Relaxed crystal structures

MgZrO3 (R3c), relaxed in r2SCAN0:
{"group": "R3c", "cell": {"a": 5.26, "c": 14.158}, "sites": [["Mg", "6a", 0, 0, 0], ["Zr", "6a", 0, 0, 0.2116], ["O", "18b", 0.0329, 0.3643, 0.2729]]}

SrHfO3 (R-3c), relaxed in r2SCAN0:
{"group": "R-3c", "cell": {"a": 5.778, "c": 14.057}, "sites": [["Sr", "6a", 0, 0, 0.25], ["Hf", "6b", 0, 0, 0], ["O", "18e", 0.4374, 0, 0.25]]}

CaZrO3 (R3c), relaxed in r2SCAN0:
{"group": "R3c", "cell": {"a": 5.63, "c": 14.279}, "sites": [["Ca", "6a", 0, 0, 0], ["Zr", "6a", 0, 0, 0.2255], ["O", "18b", 0.0763, 0.3477, 0.2952]]}

CaHfO3 (R3c), relaxed in r2SCAN0:
{"group": "R3c", "cell": {"a": 5.612, "c": 14.167}, "sites": [["Ca", "6a", 0, 0, 0], ["Hf", "6a", 0, 0, 0.2266], ["O", "18b", 0.0789, 0.3466, 0.2983]]}

CaZrO3 (Pm-3m), relaxed in r2SCAN0:
{"group": "Pm-3m", "cell": {"a": 4.091}, "sites": [["Ca", "1a", 0, 0, 0], ["Zr", "1b", 0.5, 0.5, 0.5], ["O", "3c", 0, 0.5, 0.5]]}
